Relaxed surfaces of NiV2O6 (Pbcn)

Miller indices refer to the conventional cell with roughly a = 13.2 Å, b = 5.4 Å, c = 4.8 Å. A slab's termination, or an adsorbate's site, needn't be the most stable one. Unless it was free, the lattice is the bulk crystal's, which may come from another functional.

A (010) slab (8 Ni, 48 O and 16 V atoms, net moment 16 μB), relaxed in r2SCAN:
72
Lattice="4.7778 0 0 0 13.3043 0 0 0 24.3805" pbc="T T F"
O 1.749 1.867 6.528
O 0.64 11.438 6.528
O 4.294 3.378 7.317
O 2.719 5.567 7.333
O 4.448 7.738 7.333
O 2.872 9.926 7.317
Ni 1.194 6.652 7.734
V 0.927 2.373 7.782
V 1.462 10.931 7.782
V 3.51 4.568 8.376
V 3.657 8.736 8.376
Ni 3.583 0 8.731
O 0.371 1.005 8.694
O 2.018 12.299 8.694
O 1.982 3.418 8.759
O 0.243 5.402 8.839
O 2.146 7.902 8.839
O 0.407 9.886 8.759
O 2.677 5.401 10.028
O 4.49 7.903 10.028
O 2.818 1.129 10.13
O 4.371 3.363 10.149
O 2.795 9.941 10.149
O 4.349 12.176 10.13
Ni 1.194 0 10.272
V 1.222 4.503 10.439
V 1.167 8.801 10.439
V 3.644 2.167 11.202
V 3.523 11.137 11.202
Ni 3.583 6.652 11.312
O 1.95 3.289 11.49
O 0.452 5.564 11.502
O 1.937 7.741 11.502
O 0.439 10.016 11.49
O 0.296 1.262 11.582
O 2.093 12.042 11.582
O 2.685 1.262 12.798
O 4.482 12.042 12.798
O 4.338 3.289 12.891
O 2.841 5.564 12.878
O 4.326 7.741 12.878
O 2.828 10.016 12.891
Ni 1.194 6.652 13.068
V 1.255 2.167 13.178
V 1.134 11.137 13.178
V 3.611 4.503 13.941
V 3.556 8.801 13.941
Ni 3.583 0 14.109
O 1.983 3.363 14.231
O 0.406 9.941 14.231
O 0.429 1.129 14.251
O 1.96 12.176 14.251
O 0.288 5.401 14.353
O 2.101 7.903 14.353
O 2.631 5.402 15.541
O 4.535 7.902 15.541
Ni 1.194 0 15.65
O 4.371 3.418 15.621
O 2.796 9.886 15.621
O 2.76 1.005 15.686
O 4.407 12.299 15.686
V 1.121 4.568 16.004
V 1.268 8.736 16.004
V 3.316 2.373 16.598
Ni 3.583 6.652 16.646
V 3.851 10.931 16.598
O 0.33 5.567 17.047
O 2.059 7.738 17.047
O 1.906 3.378 17.063
O 0.483 9.926 17.063
O 4.138 1.867 17.852
O 3.029 11.438 17.852

A (010) slab with OH added as an adsorbate (1 H, 16 Ni, 97 O and 32 V atoms, net moment 31 μB), relaxed in r2SCAN with the first 72 atoms held:
146
Lattice="9.5556 0 0 0 13.3043 0 0 0 24.3805" pbc="T T F"
O 1.749 1.867 5.278
O 6.527 1.867 5.278
O 0.64 11.438 5.278
O 5.418 11.438 5.278
O 4.294 3.378 6.067
O 9.072 3.378 6.067
O 2.719 5.567 6.083
O 7.497 5.567 6.083
O 4.448 7.738 6.083
O 9.226 7.738 6.083
O 2.872 9.926 6.067
O 7.65 9.926 6.067
V 0.927 2.373 6.532
V 5.705 2.373 6.532
Ni 1.194 6.652 6.484
Ni 5.972 6.652 6.484
V 1.462 10.931 6.532
V 6.24 10.931 6.532
V 3.51 4.568 7.126
V 8.288 4.568 7.126
V 3.657 8.736 7.126
V 8.435 8.736 7.126
O 0.371 1.005 7.444
O 5.149 1.005 7.444
O 2.018 12.299 7.444
O 6.796 12.299 7.444
Ni 3.583 0 7.481
Ni 8.361 0 7.481
O 1.982 3.418 7.509
O 6.76 3.418 7.509
O 0.407 9.886 7.509
O 5.185 9.886 7.509
O 0.243 5.402 7.589
O 5.02 5.402 7.589
O 2.146 7.902 7.589
O 6.924 7.902 7.589
O 2.677 5.401 8.778
O 7.455 5.401 8.778
O 4.49 7.903 8.778
O 9.268 7.903 8.778
O 2.818 1.129 8.88
O 7.596 1.129 8.88
O 4.371 3.363 8.899
O 9.149 3.363 8.899
O 2.795 9.941 8.899
O 7.573 9.941 8.899
O 4.349 12.176 8.88
O 9.127 12.176 8.88
Ni 1.194 0 9.022
Ni 5.972 0 9.022
V 1.222 4.503 9.189
V 6 4.503 9.189
V 1.167 8.801 9.189
V 5.945 8.801 9.189
V 3.644 2.167 9.952
V 8.422 2.167 9.952
V 3.523 11.137 9.952
V 8.301 11.137 9.952
Ni 3.583 6.652 10.062
Ni 8.361 6.652 10.062
O 1.95 3.289 10.24
O 6.727 3.289 10.24
O 0.439 10.016 10.24
O 5.217 10.016 10.24
O 0.296 1.262 10.332
O 5.074 1.262 10.332
O 0.452 5.564 10.252
O 5.23 5.564 10.252
O 1.937 7.741 10.252
O 6.715 7.741 10.252
O 2.093 12.042 10.332
O 6.871 12.042 10.332
O 2.678 1.267 11.536
O 4.495 12.04 11.546
O 9.259 12.039 11.534
O 7.453 1.261 11.551
O 2.831 5.57 11.637
O 7.617 5.55 11.626
O 4.312 7.742 11.61
O 9.116 7.741 11.617
O 7.6 10.027 11.629
O 4.331 3.285 11.651
O 9.116 3.268 11.655
O 2.842 10.029 11.674
Ni 5.968 6.649 11.804
Ni 1.195 6.673 11.825
V 1.251 2.16 11.931
V 6.02 2.153 11.94
V 1.133 11.116 11.917
V 5.932 11.132 11.926
V 3.602 4.507 12.693
V 8.374 4.494 12.696
V 3.6 8.782 12.722
V 8.303 8.773 12.691
Ni 8.341 0.004 12.844
Ni 3.599 13.292 12.829
O 1.983 12.201 12.942
O 0.442 1.097 13.046
O 5.212 1.108 13.026
O 1.968 3.364 12.956
O 6.749 3.359 12.983
O 6.886 7.89 13.045
O 5.204 9.94 12.977
O 0.43 9.955 12.988
O 6.724 12.177 13.022
O 0.277 5.403 13.103
O 5.054 5.409 13.095
O 2.105 7.94 13.13
O 2.708 1.043 14.288
O 2.601 5.414 14.302
O 7.392 5.419 14.289
O 9.294 7.915 14.271
O 4.47 7.968 14.271
O 7.6 9.924 14.329
O 9.228 12.339 14.345
O 4.334 3.438 14.374
O 9.122 3.425 14.377
Ni 1.22 13.298 14.364
Ni 5.952 13.256 14.449
O 7.507 0.987 14.462
O 2.735 9.973 14.541
O 4.347 12.286 14.554
V 5.884 4.6 14.747
V 1.074 4.61 14.75
V 1.247 8.745 14.762
V 5.99 8.901 14.792
V 3.261 2.381 15.299
V 8.64 10.969 15.299
V 8.052 2.38 15.35
Ni 3.567 6.696 15.374
Ni 8.283 6.724 15.395
V 3.306 11.32 15.527
O 5.285 10.018 15.739
O 1.921 12.292 15.686
O 1.873 3.367 15.791
O 6.639 3.389 15.801
O 0.276 5.596 15.787
O 5.094 5.606 15.781
O 2.011 7.732 15.806
O 6.814 7.844 15.81
O 0.395 9.903 15.845
O 4.061 1.807 16.539
O 7.76 11.525 16.494
O 8.839 1.908 16.635
O 3.57 11.081 17.247
H 4.407 10.647 17.468

A (010) slab with OH added as an adsorbate (1 H, 16 Ni, 97 O and 32 V atoms, net moment 31 μB), relaxed in r2SCAN with the first 72 atoms held:
146
Lattice="9.5556 0 0 0 13.3043 0 0 0 24.3805" pbc="T T F"
O 1.749 1.867 5.278
O 6.527 1.867 5.278
O 0.64 11.438 5.278
O 5.418 11.438 5.278
O 4.294 3.378 6.067
O 9.072 3.378 6.067
O 2.719 5.567 6.083
O 7.497 5.567 6.083
O 4.448 7.738 6.083
O 9.226 7.738 6.083
O 2.872 9.926 6.067
O 7.65 9.926 6.067
V 0.927 2.373 6.532
V 5.705 2.373 6.532
Ni 1.194 6.652 6.484
Ni 5.972 6.652 6.484
V 1.462 10.931 6.532
V 6.24 10.931 6.532
V 3.51 4.568 7.126
V 8.288 4.568 7.126
V 3.657 8.736 7.126
V 8.435 8.736 7.126
O 0.371 1.005 7.444
O 5.149 1.005 7.444
O 2.018 12.299 7.444
O 6.796 12.299 7.444
Ni 3.583 0 7.481
Ni 8.361 0 7.481
O 1.982 3.418 7.509
O 6.76 3.418 7.509
O 0.407 9.886 7.509
O 5.185 9.886 7.509
O 0.243 5.402 7.589
O 5.02 5.402 7.589
O 2.146 7.902 7.589
O 6.924 7.902 7.589
O 2.677 5.401 8.778
O 7.455 5.401 8.778
O 4.49 7.903 8.778
O 9.268 7.903 8.778
O 2.818 1.129 8.88
O 7.596 1.129 8.88
O 4.371 3.363 8.899
O 9.149 3.363 8.899
O 2.795 9.941 8.899
O 7.573 9.941 8.899
O 4.349 12.176 8.88
O 9.127 12.176 8.88
Ni 1.194 0 9.022
Ni 5.972 0 9.022
V 1.222 4.503 9.189
V 6 4.503 9.189
V 1.167 8.801 9.189
V 5.945 8.801 9.189
V 3.644 2.167 9.952
V 8.422 2.167 9.952
V 3.523 11.137 9.952
V 8.301 11.137 9.952
Ni 3.583 6.652 10.062
Ni 8.361 6.652 10.062
O 1.95 3.289 10.24
O 6.727 3.289 10.24
O 0.439 10.016 10.24
O 5.217 10.016 10.24
O 0.296 1.262 10.332
O 5.074 1.262 10.332
O 0.452 5.564 10.252
O 5.23 5.564 10.252
O 1.937 7.741 10.252
O 6.715 7.741 10.252
O 2.093 12.042 10.332
O 6.871 12.042 10.332
O 2.706 1.273 11.525
O 7.488 1.278 11.54
O 4.515 12.033 11.529
O 9.274 12.059 11.542
O 2.826 5.555 11.64
O 7.597 5.567 11.64
O 4.299 7.745 11.642
O 9.107 7.74 11.625
O 2.822 10.041 11.647
O 7.614 10.023 11.619
O 4.334 3.278 11.674
O 9.104 3.308 11.655
Ni 1.189 6.648 11.835
Ni 5.952 6.645 11.821
V 1.28 2.178 11.901
V 5.949 11.135 11.936
V 1.147 11.172 11.921
V 6.028 2.146 11.959
V 3.565 4.469 12.713
V 8.353 4.491 12.701
V 3.52 8.801 12.701
V 8.336 8.799 12.68
Ni 8.392 0.064 12.845
Ni 3.732 13.265 12.822
O 0.462 1.146 12.985
O 5.321 1.089 13.042
O 1.945 3.382 12.976
O 6.748 3.361 13.003
O 0.408 9.972 12.987
O 5.191 9.951 12.988
O 1.987 12.23 12.977
O 6.786 12.177 13
O 0.234 5.429 13.127
O 5.023 5.393 13.125
O 2.066 7.948 13.119
O 6.869 7.917 13.08
O 2.898 1.013 14.156
O 7.314 5.419 14.337
O 2.553 5.489 14.285
O 4.482 7.929 14.294
O 9.27 7.978 14.297
O 7.579 9.937 14.294
O 9.343 12.363 14.347
Ni 1.378 0.09 14.372
O 4.178 3.43 14.425
O 9.099 3.473 14.428
O 2.738 9.965 14.397
O 7.609 1.026 14.471
O 4.475 12.3 14.495
V 6 8.763 14.704
Ni 6.195 13.081 14.653
V 5.777 4.609 14.76
V 1.06 4.669 14.802
V 1.176 8.892 14.785
V 8.508 11.118 15.191
V 3.106 2.314 15.414
V 7.994 2.45 15.371
Ni 3.485 6.719 15.412
Ni 8.306 6.694 15.374
V 3.855 10.948 15.383
O 6.522 3.358 15.782
O 4.995 5.603 15.816
O 0.278 5.674 15.847
O 6.805 7.786 15.754
O 1.973 7.876 15.804
O 5.266 9.924 15.808
O 0.271 10.068 15.832
O 1.867 3.553 15.88
O 1.479 0.955 15.957
O 7.339 11.913 16.028
H 0.638 1.32 16.319
O 4.048 1.884 16.596
O 8.713 2.035 16.737
O 3.104 11.436 16.683

A (010) slab with OH added as an adsorbate (1 H, 16 Ni, 97 O and 32 V atoms, net moment 31 μB), relaxed in r2SCAN with the first 72 atoms held:
146
Lattice="9.5556 0 0 0 13.3043 0 0 0 24.3805" pbc="T T F"
O 1.749 1.867 5.278
O 6.527 1.867 5.278
O 0.64 11.438 5.278
O 5.418 11.438 5.278
O 4.294 3.378 6.067
O 9.072 3.378 6.067
O 2.719 5.567 6.083
O 7.497 5.567 6.083
O 4.448 7.738 6.083
O 9.226 7.738 6.083
O 2.872 9.926 6.067
O 7.65 9.926 6.067
V 0.927 2.373 6.532
V 5.705 2.373 6.532
Ni 1.194 6.652 6.484
Ni 5.972 6.652 6.484
V 1.462 10.931 6.532
V 6.24 10.931 6.532
V 3.51 4.568 7.126
V 8.288 4.568 7.126
V 3.657 8.736 7.126
V 8.435 8.736 7.126
O 0.371 1.005 7.444
O 5.149 1.005 7.444
O 2.018 12.299 7.444
O 6.796 12.299 7.444
Ni 3.583 0 7.481
Ni 8.361 0 7.481
O 1.982 3.418 7.509
O 6.76 3.418 7.509
O 0.407 9.886 7.509
O 5.185 9.886 7.509
O 0.243 5.402 7.589
O 5.02 5.402 7.589
O 2.146 7.902 7.589
O 6.924 7.902 7.589
O 2.677 5.401 8.778
O 7.455 5.401 8.778
O 4.49 7.903 8.778
O 9.268 7.903 8.778
O 2.818 1.129 8.88
O 7.596 1.129 8.88
O 4.371 3.363 8.899
O 9.149 3.363 8.899
O 2.795 9.941 8.899
O 7.573 9.941 8.899
O 4.349 12.176 8.88
O 9.127 12.176 8.88
Ni 1.194 0 9.022
Ni 5.972 0 9.022
V 1.222 4.503 9.189
V 6 4.503 9.189
V 1.167 8.801 9.189
V 5.945 8.801 9.189
V 3.644 2.167 9.952
V 8.422 2.167 9.952
V 3.523 11.137 9.952
V 8.301 11.137 9.952
Ni 3.583 6.652 10.062
Ni 8.361 6.652 10.062
O 1.95 3.289 10.24
O 6.727 3.289 10.24
O 0.439 10.016 10.24
O 5.217 10.016 10.24
O 0.296 1.262 10.332
O 5.074 1.262 10.332
O 0.452 5.564 10.252
O 5.23 5.564 10.252
O 1.937 7.741 10.252
O 6.715 7.741 10.252
O 2.093 12.042 10.332
O 6.871 12.042 10.332
O 7.439 1.243 11.505
O 9.262 12.032 11.513
O 2.666 1.244 11.555
O 4.325 3.249 11.64
O 9.094 3.283 11.633
O 2.844 5.555 11.633
O 7.604 5.559 11.603
O 4.355 7.734 11.639
O 4.45 12.048 11.555
O 9.136 7.774 11.667
O 2.826 10.026 11.668
O 7.626 9.985 11.675
Ni 1.199 6.66 11.837
V 1.242 2.145 11.938
V 5.997 2.115 11.892
Ni 5.99 6.653 11.864
V 5.858 11.119 11.901
V 1.18 11.18 11.957
V 3.611 4.5 12.7
V 8.321 4.466 12.659
V 3.565 8.782 12.712
V 8.454 8.898 12.731
Ni 8.367 13.24 12.783
Ni 3.477 0.018 12.91
O 6.726 3.32 12.93
O 6.735 12.165 12.949
O 0.405 1.107 12.997
O 5.163 1.073 12.992
O 1.947 3.355 12.982
O 5.206 9.93 12.958
O 0.416 10.005 12.978
O 5.057 5.338 13.125
O 0.186 5.463 13.143
O 2.153 7.895 13.125
O 1.876 12.213 13.086
O 7.064 7.788 13.244
O 7.458 1.041 14.175
Ni 5.932 0.006 14.326
O 9.149 3.368 14.32
O 7.358 5.18 14.273
O 2.655 5.367 14.282
O 4.635 7.824 14.294
O 4.411 12.33 14.347
O 4.377 3.296 14.402
O 9.467 8.135 14.422
O 2.933 9.863 14.427
O 7.518 9.894 14.425
O 2.661 0.982 14.544
O 9.057 12.248 14.484
Ni 0.965 0.137 14.641
V 1.111 4.589 14.743
V 5.927 4.313 14.832
Ni 8.376 6.666 14.756
V 6.154 8.605 14.82
V 1.462 8.754 14.982
V 8.246 2.18 15.198
V 3.236 2.359 15.421
Ni 3.723 6.532 15.389
V 4.03 10.921 15.372
V 7.881 11.369 15.401
O 0.268 5.589 15.716
O 6.524 12.411 15.743
O 6.856 3.127 15.842
O 1.849 3.417 15.847
O 6.933 7.595 15.838
O 5.186 5.36 15.851
O 2.248 7.594 15.855
O 5.34 9.834 15.865
O 9.376 1.316 16.021
O 1.001 9.821 16.217
H 0.179 10.276 16.6
O 3.261 11.423 16.647
O 4.002 1.89 16.718
O 8.456 10.97 16.854

A (010) slab (16 Ni, 96 O and 32 V atoms, net moment 32 μB), relaxed in r2SCAN with the first 72 atoms held:
144
Lattice="9.5556 0 0 0 13.3043 0 0 0 24.3805" pbc="T T F"
O 1.749 1.867 5.278
O 6.527 1.867 5.278
O 0.64 11.438 5.278
O 5.418 11.438 5.278
O 4.294 3.378 6.067
O 9.072 3.378 6.067
O 2.719 5.567 6.083
O 7.497 5.567 6.083
O 4.448 7.738 6.083
O 9.226 7.738 6.083
O 2.872 9.926 6.067
O 7.65 9.926 6.067
V 0.927 2.373 6.532
V 5.705 2.373 6.532
Ni 1.194 6.652 6.484
Ni 5.972 6.652 6.484
V 1.462 10.931 6.532
V 6.24 10.931 6.532
V 3.51 4.568 7.126
V 8.288 4.568 7.126
V 3.657 8.736 7.126
V 8.435 8.736 7.126
O 0.371 1.005 7.444
O 5.149 1.005 7.444
O 2.018 12.299 7.444
O 6.796 12.299 7.444
Ni 3.583 0 7.481
Ni 8.361 0 7.481
O 1.982 3.418 7.509
O 6.76 3.418 7.509
O 0.407 9.886 7.509
O 5.185 9.886 7.509
O 0.243 5.402 7.589
O 5.02 5.402 7.589
O 2.146 7.902 7.589
O 6.924 7.902 7.589
O 2.677 5.401 8.778
O 7.455 5.401 8.778
O 4.49 7.903 8.778
O 9.268 7.903 8.778
O 2.818 1.129 8.88
O 7.596 1.129 8.88
O 4.371 3.363 8.899
O 9.149 3.363 8.899
O 2.795 9.941 8.899
O 7.573 9.941 8.899
O 4.349 12.176 8.88
O 9.127 12.176 8.88
Ni 1.194 0 9.022
Ni 5.972 0 9.022
V 1.222 4.503 9.189
V 6 4.503 9.189
V 1.167 8.801 9.189
V 5.945 8.801 9.189
V 3.644 2.167 9.952
V 8.422 2.167 9.952
V 3.523 11.137 9.952
V 8.301 11.137 9.952
Ni 3.583 6.652 10.062
Ni 8.361 6.652 10.062
O 1.95 3.289 10.24
O 6.727 3.289 10.24
O 0.439 10.016 10.24
O 5.217 10.016 10.24
O 0.296 1.262 10.332
O 5.074 1.262 10.332
O 0.452 5.564 10.252
O 5.23 5.564 10.252
O 1.937 7.741 10.252
O 6.715 7.741 10.252
O 2.093 12.042 10.332
O 6.871 12.042 10.332
O 2.691 1.278 11.532
O 4.494 12.049 11.537
O 7.479 1.26 11.569
O 4.337 3.301 11.641
O 9.12 3.29 11.648
O 2.835 5.566 11.627
O 7.614 5.564 11.634
O 4.33 7.731 11.619
O 9.086 7.744 11.636
O 2.836 10.014 11.625
O 7.601 10.021 11.635
O 9.264 12.047 11.557
Ni 1.187 6.65 11.811
Ni 5.97 6.646 11.83
V 6.056 2.172 11.916
V 1.133 11.139 11.931
V 5.924 11.153 11.917
V 1.237 2.153 11.961
V 3.589 4.489 12.687
V 8.39 4.503 12.695
V 3.56 8.798 12.668
V 8.304 8.797 12.694
Ni 3.559 0.048 12.809
Ni 8.444 13.296 12.926
O 0.479 1.125 13.021
O 5.2 1.145 12.983
O 1.991 3.37 13.006
O 6.762 3.365 12.98
O 0.4 9.943 12.988
O 5.191 9.939 12.974
O 1.964 12.172 12.999
O 6.782 12.18 12.98
O 0.282 5.41 13.103
O 5.051 5.405 13.118
O 2.093 7.906 13.083
O 6.855 7.926 13.121
Ni 5.987 0.013 14.335
O 2.614 5.42 14.304
O 7.388 5.424 14.294
O 4.51 7.948 14.297
O 9.274 7.896 14.291
O 2.787 9.9 14.305
O 4.438 12.26 14.283
O 4.361 3.427 14.383
O 9.129 3.435 14.371
O 7.531 9.937 14.389
O 2.789 0.991 14.451
O 7.556 0.984 14.469
O 9.249 12.296 14.523
V 1.23 8.718 14.711
Ni 1.452 12.98 14.728
V 1.105 4.587 14.766
V 5.877 4.594 14.753
V 5.972 8.847 14.78
V 3.706 11.049 15.225
V 3.297 2.383 15.351
V 8.083 2.389 15.36
Ni 3.581 6.665 15.388
Ni 8.3 6.681 15.412
V 8.631 10.924 15.384
O 1.877 3.39 15.814
O 6.666 3.385 15.798
O 0.285 5.588 15.793
O 5.104 5.592 15.813
O 2.056 7.753 15.758
O 6.775 7.831 15.796
O 0.477 9.888 15.811
O 5.072 10.034 15.827
O 2.541 11.863 16.074
O 4.085 1.895 16.635
O 8.881 1.933 16.645
O 7.836 11.411 16.663

A (010) slab (16 Ni, 96 O and 32 V atoms, net moment 32 μB), relaxed in HSE06+D4 with the first 72 atoms held:
144
Lattice="9.5556 0 0 0 13.3043 0 0 0 24.3805" pbc="T T F"
O 1.749 1.867 5.278
O 6.527 1.867 5.278
O 0.64 11.438 5.278
O 5.418 11.438 5.278
O 4.294 3.378 6.067
O 9.072 3.378 6.067
O 2.719 5.567 6.083
O 7.497 5.567 6.083
O 4.448 7.738 6.083
O 9.226 7.738 6.083
O 2.872 9.926 6.067
O 7.65 9.926 6.067
V 0.927 2.373 6.532
V 5.705 2.373 6.532
Ni 1.194 6.652 6.484
Ni 5.972 6.652 6.484
V 1.462 10.931 6.532
V 6.24 10.931 6.532
V 3.51 4.568 7.126
V 8.288 4.568 7.126
V 3.657 8.736 7.126
V 8.435 8.736 7.126
O 0.371 1.005 7.444
O 5.149 1.005 7.444
O 2.018 12.299 7.444
O 6.796 12.299 7.444
Ni 3.583 0 7.481
Ni 8.361 0 7.481
O 1.982 3.418 7.509
O 6.76 3.418 7.509
O 0.407 9.886 7.509
O 5.185 9.886 7.509
O 0.243 5.402 7.589
O 5.02 5.402 7.589
O 2.146 7.902 7.589
O 6.924 7.902 7.589
O 2.677 5.401 8.778
O 7.455 5.401 8.778
O 4.49 7.903 8.778
O 9.268 7.903 8.778
O 2.818 1.129 8.88
O 7.596 1.129 8.88
O 4.371 3.363 8.899
O 9.149 3.363 8.899
O 2.795 9.941 8.899
O 7.573 9.941 8.899
O 4.349 12.176 8.88
O 9.127 12.176 8.88
Ni 1.194 0 9.022
Ni 5.972 0 9.022
V 1.222 4.503 9.189
V 6 4.503 9.189
V 1.167 8.801 9.189
V 5.945 8.801 9.189
V 3.644 2.167 9.952
V 8.422 2.167 9.952
V 3.523 11.137 9.952
V 8.301 11.137 9.952
Ni 3.583 6.652 10.062
Ni 8.361 6.652 10.062
O 1.95 3.289 10.24
O 6.727 3.289 10.24
O 0.439 10.016 10.24
O 5.217 10.016 10.24
O 0.296 1.262 10.332
O 5.074 1.262 10.332
O 0.452 5.564 10.252
O 5.23 5.564 10.252
O 1.937 7.741 10.252
O 6.715 7.741 10.252
O 2.093 12.042 10.332
O 6.871 12.042 10.332
O 2.676 1.283 11.518
O 7.453 1.283 11.518
O 4.491 12.021 11.518
O 9.269 12.021 11.518
O 4.328 3.285 11.628
O 9.106 3.285 11.628
O 2.852 5.535 11.646
O 7.63 5.535 11.646
O 4.315 7.769 11.646
O 9.093 7.769 11.646
O 2.838 10.02 11.628
O 7.616 10.02 11.628
Ni 1.194 6.652 11.836
Ni 5.972 6.652 11.836
V 1.26 2.164 11.911
V 6.038 2.164 11.911
V 1.129 11.14 11.911
V 5.907 11.14 11.911
V 3.611 4.48 12.67
V 8.389 4.48 12.67
V 3.556 8.824 12.67
V 8.333 8.824 12.67
Ni 3.583 0 12.832
Ni 8.361 0 12.832
O 1.973 3.347 12.946
O 6.751 3.347 12.946
O 0.416 9.957 12.946
O 5.194 9.957 12.946
O 0.449 1.145 12.964
O 5.227 1.145 12.964
O 1.94 12.16 12.964
O 6.718 12.16 12.964
O 0.261 5.371 13.098
O 5.039 5.371 13.098
O 2.128 7.933 13.098
O 6.905 7.933 13.098
O 4.35 3.412 14.348
O 9.128 3.412 14.348
O 2.599 5.376 14.262
O 7.377 5.376 14.262
O 4.568 7.929 14.262
O 9.346 7.929 14.262
O 2.816 9.892 14.348
O 7.594 9.892 14.348
Ni 1.194 0 14.393
Ni 5.972 0 14.393
O 2.765 1.01 14.426
O 7.543 1.01 14.426
O 4.401 12.294 14.426
O 9.179 12.294 14.426
V 1.11 4.556 14.725
V 5.887 4.556 14.725
V 1.279 8.748 14.725
V 6.057 8.748 14.725
V 3.298 2.378 15.318
V 8.076 2.378 15.318
Ni 3.583 6.652 15.326
Ni 8.361 6.652 15.326
V 3.869 10.926 15.318
V 8.646 10.926 15.318
O 1.876 3.36 15.76
O 6.654 3.36 15.76
O 0.35 5.541 15.764
O 5.128 5.541 15.764
O 2.039 7.763 15.764
O 6.817 7.763 15.764
O 0.512 9.945 15.76
O 5.29 9.945 15.76
O 4.096 1.893 16.573
O 8.874 1.893 16.573
O 3.071 11.412 16.573
O 7.848 11.412 16.573

A (010) slab with OH added as an adsorbate (1 H, 16 Ni, 97 O and 32 V atoms, net moment 31 μB), relaxed in HSE06+D4 with the first 72 atoms held:
146
Lattice="9.5556 0 0 0 13.3043 0 0 0 24.3805" pbc="T T F"
O 1.749 1.867 5.278
O 6.527 1.867 5.278
O 0.64 11.438 5.278
O 5.418 11.438 5.278
O 4.294 3.378 6.067
O 9.072 3.378 6.067
O 2.719 5.567 6.083
O 7.497 5.567 6.083
O 4.448 7.738 6.083
O 9.226 7.738 6.083
O 2.872 9.926 6.067
O 7.65 9.926 6.067
V 0.927 2.373 6.532
V 5.705 2.373 6.532
Ni 1.194 6.652 6.484
Ni 5.972 6.652 6.484
V 1.462 10.931 6.532
V 6.24 10.931 6.532
V 3.51 4.568 7.126
V 8.288 4.568 7.126
V 3.657 8.736 7.126
V 8.435 8.736 7.126
O 0.371 1.005 7.444
O 5.149 1.005 7.444
O 2.018 12.299 7.444
O 6.796 12.299 7.444
Ni 3.583 0 7.481
Ni 8.361 0 7.481
O 1.982 3.418 7.509
O 6.76 3.418 7.509
O 0.407 9.886 7.509
O 5.185 9.886 7.509
O 0.243 5.402 7.589
O 5.02 5.402 7.589
O 2.146 7.902 7.589
O 6.924 7.902 7.589
O 2.677 5.401 8.778
O 7.455 5.401 8.778
O 4.49 7.903 8.778
O 9.268 7.903 8.778
O 2.818 1.129 8.88
O 7.596 1.129 8.88
O 4.371 3.363 8.899
O 9.149 3.363 8.899
O 2.795 9.941 8.899
O 7.573 9.941 8.899
O 4.349 12.176 8.88
O 9.127 12.176 8.88
Ni 1.194 0 9.022
Ni 5.972 0 9.022
V 1.222 4.503 9.189
V 6 4.503 9.189
V 1.167 8.801 9.189
V 5.945 8.801 9.189
V 3.644 2.167 9.952
V 8.422 2.167 9.952
V 3.523 11.137 9.952
V 8.301 11.137 9.952
Ni 3.583 6.652 10.062
Ni 8.361 6.652 10.062
O 1.95 3.289 10.24
O 6.727 3.289 10.24
O 0.439 10.016 10.24
O 5.217 10.016 10.24
O 0.296 1.262 10.332
O 5.074 1.262 10.332
O 0.452 5.564 10.252
O 5.23 5.564 10.252
O 1.937 7.741 10.252
O 6.715 7.741 10.252
O 2.093 12.042 10.332
O 6.871 12.042 10.332
O 2.665 1.286 11.502
O 7.439 1.279 11.517
O 4.508 12.021 11.516
O 9.269 12.018 11.501
O 4.326 3.28 11.637
O 9.105 3.263 11.643
O 4.3 7.769 11.629
O 9.101 7.775 11.634
O 7.6 10.037 11.618
O 2.848 5.54 11.662
O 7.629 5.517 11.651
O 2.858 10.039 11.671
Ni 5.971 6.648 11.821
V 6.023 2.147 11.923
V 1.26 2.161 11.908
Ni 1.195 6.684 11.87
V 1.131 11.122 11.904
V 5.93 11.138 11.914
V 3.612 4.481 12.676
V 8.368 4.459 12.681
V 3.623 8.812 12.708
V 8.295 8.799 12.672
Ni 8.334 0.006 12.811
Ni 3.597 13.288 12.795
O 1.961 3.344 12.912
O 6.744 3.337 12.948
O 1.96 12.193 12.915
O 0.453 1.11 13.004
O 5.227 1.125 12.99
O 6.914 7.92 13.036
O 0.437 9.979 12.953
O 5.212 9.963 12.954
O 6.696 12.167 12.994
O 0.243 5.363 13.119
O 5.031 5.381 13.095
O 2.143 7.998 13.155
O 9.328 7.941 14.248
Ni 1.201 0.02 14.327
O 2.691 1.049 14.262
O 4.308 3.433 14.349
O 2.562 5.389 14.284
O 7.357 5.387 14.269
O 4.487 8.025 14.256
O 7.624 9.935 14.308
O 9.233 12.35 14.318
O 9.098 3.414 14.364
Ni 5.943 13.256 14.45
O 7.505 0.993 14.459
O 2.723 10.021 14.561
O 4.324 12.287 14.567
V 1.058 4.601 14.733
V 5.868 4.59 14.729
V 1.25 8.758 14.75
V 6.02 8.916 14.79
V 3.235 2.383 15.262
V 8.027 2.382 15.329
Ni 3.565 6.711 15.306
Ni 8.285 6.718 15.342
V 8.66 10.981 15.263
V 3.236 11.38 15.502
O 1.843 3.339 15.741
O 1.879 12.349 15.675
O 6.603 3.369 15.757
O 0.301 5.566 15.776
O 5.105 5.581 15.754
O 1.984 7.766 15.793
O 6.812 7.843 15.778
O 0.402 9.927 15.806
O 5.386 10.008 15.76
O 4.017 1.815 16.493
O 7.805 11.53 16.453
O 8.791 1.93 16.613
O 3.587 11.09 17.176
H 4.429 10.63 17.318
